Relaxed structures from a DFT study of the etch step (*O)3Si(CH3) + H2O(g) → (*O)2Si(CH3)(OH) + *OH (H2O breaking the Si-O back bond) on amorphous SiO2 with 4.1 Si-CH3 per nm²

They can include metastable forms, forms that only their symmetry keeps from distorting, and reference structures, such as a clean host or a free molecule. Many lattices were held, and may come from another functional. Learned potentials proposed many of the starting structures, and made any amorphous part.

A slab (6 C, 26 H, 55 O and 29 Si atoms), relaxed in r2SCAN+rVV10 with the first 34 atoms held:
116
Lattice="12.0481 0 0 -0.1842 12.0409 0 0 0 25" pbc="T T F"
H 6.495 8.504 6
H 1.397 2.37 6.221
H 5.891 4.253 6.189
H 11.44 11.547 6.235
O 0.269 11.591 6.618
O 0.771 2.226 6.933
O 8.161 3.645 7.092
H 10.633 4.226 7.212
Si 6.606 3.958 7.436
Si 6.571 8.685 7.449
Si 0.771 0.764 7.654
O 7.192 10.182 7.744
H 2.94 4.14 7.884
Si 9.444 3.98 8.027
O 5.941 2.668 8.148
O 7.549 7.546 8.092
O 5.076 8.57 8.086
O 2.237 0.405 8.21
O 6.488 5.182 8.481
O 9.145 0.083 8.704
O 11.695 0.874 8.784
O 9.067 5.368 8.81
O 3.884 10.753 8.875
O 9.703 2.679 8.951
Si 7.654 6.183 8.968
Si 7.948 10.878 9.001
Si 3.326 0.06 9.347
Si 10.2 1.178 9.301
Si 4.285 9.267 9.312
O 8.806 9.659 9.647
O 2.968 8.441 9.835
O 6.863 11.426 10.101
O 5.329 9.28 10.562
O 2.308 11.819 10.685
Si 2.945 4.286 9.352
O 2.992 5.881 9.514
Si 5.341 2.517 9.646
O 4.482 1.146 9.659
O 4.304 3.696 10.004
O 1.694 3.63 10.182
O 7.342 6.459 10.53
Si 2.862 7.035 10.608
O 6.569 2.655 10.691
O 10.271 1.06 10.902
Si 9.253 9.501 11.202
O 1.442 6.813 11.36
O 10.783 9.928 11.415
O 4.147 7.065 11.612
Si 1.241 3.302 11.716
O 9.025 8.007 11.744
Si 7.141 11.513 11.707
O 11.678 3.134 11.77
O 8.999 3.144 11.911
Si 5.007 8.422 11.936
Si 10.356 2.219 12.037
Si 7.503 2.494 12.003
Si 7.714 7.084 11.971
Si 2.007 0.306 12.116
O 7.829 0.927 12.133
O 8.315 10.48 12.077
O 1.993 1.936 12.211
O 0.312 11.848 12.28
O 6.444 7.964 12.523
O 1.662 4.562 12.685
Si 11.602 10.483 12.688
O 5.926 11.227 12.739
Si 1.2 6.128 12.815
O 4.072 9.286 12.935
O 0.632 9.323 13.032
O 8.073 5.969 13.063
O 2.75 11.649 13.247
O 6.706 2.986 13.32
O 11.738 6.193 13.407
O 10.458 1.523 13.476
H 3.854 1.979 13.687
O 2.021 7.123 13.834
O 10.658 10.932 13.927
Si 3.441 10.365 13.972
H 10.251 4.074 14.326
Si 1.285 8.527 14.291
Si 6.084 11.306 14.392
Si 10.718 0.391 14.626
C 4.243 2.426 14.601
H 8.69 3.314 14.581
H 3.922 3.473 14.606
Si 8.554 5.798 14.623
Si 6.069 2.322 14.685
H 6.962 9.107 14.739
H 8.306 10.247 14.707
O 6.641 0.79 14.823
C 9.317 4.14 14.891
O 2.38 9.547 14.904
O 4.589 10.95 14.937
H 1.108 0.689 14.967
Si 11.346 6.667 14.954
O 9.743 6.892 14.972
C 7.286 10.1 15.059
H 6.169 5.777 15.318
O 0.065 8.095 15.263
H 8.589 0.65 15.391
H 3.781 1.921 15.453
C 0.204 0.761 15.576
O 9.483 0.411 15.669
C 7.103 6.191 15.715
H 6.961 7.273 15.775
H 11.899 4.424 15.881
H 0.157 1.772 15.992
O 6.666 3.028 16.023
H 9.547 3.992 15.95
H 6.548 3.973 16.141
C -0.051 5.463 16.196
H 7.291 10.136 16.152
H 0.307 0.063 16.411
H 1.01 5.67 16.361
H 7.255 5.842 16.742
H 11.489 5.576 17.158

A slab (6 C, 26 H, 55 O and 29 Si atoms), relaxed in r2SCAN+rVV10 with the first 34 atoms held:
116
Lattice="12.0481 0 0 -0.1842 12.0409 0 0 0 25" pbc="T T F"
H 6.495 8.504 6
H 1.397 2.37 6.221
H 5.891 4.253 6.189
H 11.44 11.547 6.236
O 0.269 11.59 6.618
O 0.771 2.226 6.933
O 8.161 3.645 7.092
H 10.634 4.226 7.212
Si 6.606 3.958 7.436
Si 6.571 8.685 7.449
Si 0.771 0.764 7.654
O 7.192 10.182 7.744
H 2.94 4.14 7.884
Si 9.444 3.98 8.027
O 5.941 2.668 8.148
O 7.549 7.546 8.092
O 5.076 8.57 8.086
O 2.237 0.405 8.21
O 6.488 5.182 8.481
O 9.145 0.083 8.704
O 11.695 0.874 8.784
O 9.067 5.368 8.81
O 3.884 10.753 8.875
O 9.703 2.679 8.951
Si 7.654 6.183 8.968
Si 7.948 10.878 9
Si 3.326 0.06 9.346
Si 10.2 1.178 9.301
Si 4.285 9.267 9.312
O 8.806 9.659 9.647
O 2.968 8.441 9.835
O 6.863 11.426 10.101
O 5.329 9.28 10.562
O 2.308 11.819 10.685
Si 2.945 4.286 9.352
O 2.991 5.881 9.515
Si 5.34 2.517 9.646
O 4.482 1.146 9.66
O 4.303 3.696 10.005
O 1.693 3.63 10.182
O 7.344 6.459 10.53
Si 2.861 7.035 10.61
O 6.569 2.654 10.69
O 10.273 1.062 10.902
Si 9.253 9.502 11.202
O 1.442 6.812 11.361
O 10.782 9.93 11.416
O 4.147 7.065 11.613
Si 1.241 3.303 11.716
O 9.027 8.007 11.744
Si 7.141 11.513 11.707
O 11.678 3.136 11.772
O 8.998 3.146 11.909
Si 5.007 8.422 11.937
Si 10.356 2.221 12.037
Si 7.504 2.493 12.002
Si 7.716 7.084 11.971
Si 2.009 0.307 12.116
O 7.833 0.927 12.132
O 8.313 10.478 12.078
O 1.994 1.936 12.211
O 0.314 11.849 12.281
O 6.445 7.964 12.523
O 1.666 4.561 12.685
Si 11.603 10.484 12.688
O 5.926 11.231 12.74
Si 1.203 6.127 12.817
O 4.075 9.288 12.936
O 0.633 9.323 13.031
O 8.076 5.971 13.065
O 2.753 11.651 13.247
O 6.704 2.983 13.318
O 11.742 6.187 13.414
O 10.456 1.525 13.476
H 3.848 1.999 13.684
O 2.024 7.124 13.835
O 10.661 10.935 13.927
Si 3.443 10.368 13.972
H 10.255 4.072 14.34
Si 1.287 8.528 14.29
Si 6.084 11.311 14.392
Si 10.721 0.394 14.625
C 4.239 2.442 14.599
H 8.686 3.317 14.558
H 3.928 3.492 14.6
Si 8.555 5.796 14.627
Si 6.065 2.325 14.684
H 6.96 9.112 14.738
H 8.307 10.251 14.707
O 6.64 0.796 14.824
H 1.094 0.825 14.93
C 9.312 4.135 14.889
O 2.381 9.55 14.903
O 4.591 10.952 14.938
Si 11.351 6.667 14.96
O 9.748 6.886 14.979
C 7.286 10.105 15.058
H 6.167 5.812 15.307
O 0.068 8.097 15.263
H 8.594 0.65 15.395
H 3.769 1.942 15.45
C 0.208 0.772 15.569
O 9.487 0.41 15.672
C 7.106 6.199 15.717
H 6.989 7.283 15.799
O 6.662 3.035 16.021
H 9.52 3.975 15.951
H 11.809 4.434 15.976
H 0.108 1.731 16.085
H 6.445 3.955 16.188
C -0.036 5.478 16.209
H 7.292 10.14 16.151
H 0.389 0.005 16.327
H 1.049 5.609 16.273
H 7.248 5.824 16.736
H 11.601 5.695 17.199
